Relaxed crystal structures

WOF4 (P-1), relaxed in r2SCAN+D4:
{"group": "P-1", "cell": {"a": 4.952, "b": 4.927, "c": 7.943, "alpha": 85.27, "beta": 69.98, "gamma": 71.83}, "sites": [["W", "2i", 0.9209, 0.9613, 0.2349], ["O", "2i", 0.0555, 0.7537, 0.3833], ["F", "2i", 0.2096, 0.786, 0.009], ["F", "2i", 0.5827, 0.2259, 0.3764], ["F", "2i", 0.13, 0.226, 0.1908], ["F", "2i", 0.6794, 0.7705, 0.1955]]}

WSeF4 (I4mm), relaxed in r2SCAN+D4:
{"group": "I4mm", "cell": {"a": 6.42, "c": 5.739}, "sites": [["W", "2a", 0, 0, 0], ["Se", "2a", 0, 0, 0.3861], ["F", "8d", 0.2777, 0, 0.9136]]}

TaOF3 (I-43m), relaxed in r2SCAN+D4:
{"group": "I-43m", "cell": {"a": 8.176}, "sites": [["Ta", "8c", 0.1405, 0.1405, 0.1405], ["O", "8c", 0.8892, 0.8892, 0.8892], ["F", "24g", 0.1215, 0.1215, 0.3646]]}

IrO2F3 (C2/m), relaxed in r2SCAN+D4:
{"group": "C2/m", "cell": {"a": 4.974, "b": 14.826, "c": 5.557, "beta": 125.73}, "sites": [["Ir", "4g", 0, 0.1101, 0], ["F", "4i", 0.0184, 0, 0.244], ["F", "8j", 0.0203, 0.2014, 0.2395], ["O", "8j", 0.4166, 0.0925, 0.2002]]}

WOF4 (P-1), relaxed in r2SCAN+D4:
{"group": "P-1", "cell": {"a": 5.056, "b": 5.038, "c": 7.471, "alpha": 81.64, "beta": 73.86, "gamma": 69.05}, "sites": [["W", "2i", 0.8622, 0.0387, 0.2082], ["O", "2i", 0.2005, 0.7915, 0.014], ["F", "2i", 0.0563, 0.7709, 0.3676], ["F", "2i", 0.5569, 0.258, 0.3786], ["F", "2i", 0.0885, 0.2502, 0.2209], ["F", "2i", 0.6503, 0.8029, 0.2154]]}

AuSeF7 (P1), relaxed in r2SCAN+D4:
{"group": "P1", "cell": {"a": 5.053, "b": 4.539, "c": 6.594, "alpha": 67.48, "beta": 83.17, "gamma": 84.53}, "sites": [["Au", "1a", 0, 0, 0], ["Se", "1a", 0.2862, 0.4186, 0.4331], ["F", "1a", 0.7592, 0.3566, 0.9829], ["F", "1a", 1.0487, -0.088, 0.3086], ["F", "1a", -0.0257, 1.0925, 0.6897], ["F", "1a", 0.2372, 0.6259, 0.0289], ["F", "1a", 0.3059, 0.5025, 0.6599], ["F", "1a", 0.5523, 0.6461, 0.3045], ["F", "1a", 0.4943, 0.0853, 0.5155]]}

W3O4F10 (P1), relaxed in r2SCAN+D4:
{"group": "P1", "cell": {"a": 5.109, "b": 5.862, "c": 9.149, "alpha": 108.79, "beta": 90.76, "gamma": 72.7}, "sites": [["W", "1a", 0.986, 0.964, 0.003], ["W", "1a", 0.8474, 0.4916, 0.296], ["W", "1a", 0.2287, 0.1069, 0.6847], ["O", "1a", 0.7577, 0.8384, 0.0483], ["O", "1a", 0.7979, 0.3115, 0.087], ["O", "1a", 0.6145, 0.7792, 0.34], ["O", "1a", 0.4656, 0.2231, 0.64], ["F", "1a", 0.2966, 0.6853, 0.9294], ["F", "1a", 0.164, 0.0408, 0.189], ["F", "1a", 0.0288, 0.5014, 0.474], ["F", "1a", 0.1542, 0.5381, 0.2165], ["F", "1a", 0.6549, 0.3119, 0.3588], ["F", "1a", 0.9077, 0.953, 0.7968], ["F", "1a", 0.287, 0.131, 0.8989], ["F", "1a", 0.0572, 0.0193, 0.5079], ["F", "1a", 0.9345, 0.3955, 0.7717], ["F", "1a", 0.4255, 0.7704, 0.6462]]}

WOF4 (P-1), relaxed in r2SCAN+D4:
{"group": "P-1", "cell": {"a": 5.004, "b": 6.744, "c": 5.715, "alpha": 101.55, "beta": 71.72, "gamma": 107.16}, "sites": [["W", "2i", 0.091, 0.2477, 0.1744], ["O", "2i", 0.0025, 0.4774, 0.2452], ["F", "2i", 0.8376, 0.0934, 0.9673], ["F", "2i", 0.3742, 0.285, 0.33], ["F", "2i", 0.3757, 0.2861, 0.8775], ["F", "2i", 0.8229, 0.0981, 0.4209]]}

TeOF2 (Pca21), relaxed in r2SCAN+D4:
{"group": "Pca2_1", "cell": {"a": 5.84, "b": 7.888, "c": 5.616}, "sites": [["Te", "4a", 0.0354, 0.1823, 0], ["O", "4a", 0.2734, 0.0947, 0.1834], ["F", "4a", 0.1029, 0.7269, 0.7884], ["F", "4a", 0.1643, 0.3958, 0.9536]]}
